Relaxed point defects in HfTa2P (Cmcm)

Each is one defect in a periodic cell, named by the atoms that it adds and removes. Nearby atoms may have rearranged, and its site needn't be the most stable one. Unless it was free, the lattice is the bulk crystal's, which may come from another functional.

One interstitial He atom (HeHf6P6Ta12), relaxed in r2SCAN with the lattice free:
25
Lattice="5.2588 -4.9663 -0.006 10.5177 0 0 21.0354 0.0098 7.9773" pbc="T T T"
Ta 5.216 -1.486 0.392
Ta 8.808 -1.486 0.392
Ta 12.271 -1.479 0.405
He 7.012 -0.501 0.579
Hf 15.767 -4.544 1.962
Hf 19.292 -4.544 1.962
P 17.529 -2.513 1.985
P 10.515 -2.418 1.98
P 14.027 -2.418 1.98
Hf 12.271 -4.417 2.155
Ta 15.788 -1.461 3.517
Ta 19.271 -1.461 3.517
Ta 12.271 -1.441 3.545
Ta 17.529 -3.508 4.389
Ta 21.017 -3.474 4.396
Ta 24.559 -3.474 4.396
P 19.281 -2.522 5.942
P 26.296 -2.522 5.942
Hf 17.529 -0.406 5.852
P 22.788 -2.524 5.959
Hf 21.033 -0.417 5.964
Hf 24.544 -0.417 5.964
Ta 24.54 -3.484 7.522
Ta 28.047 -3.477 7.519
Ta 31.555 -3.484 7.522
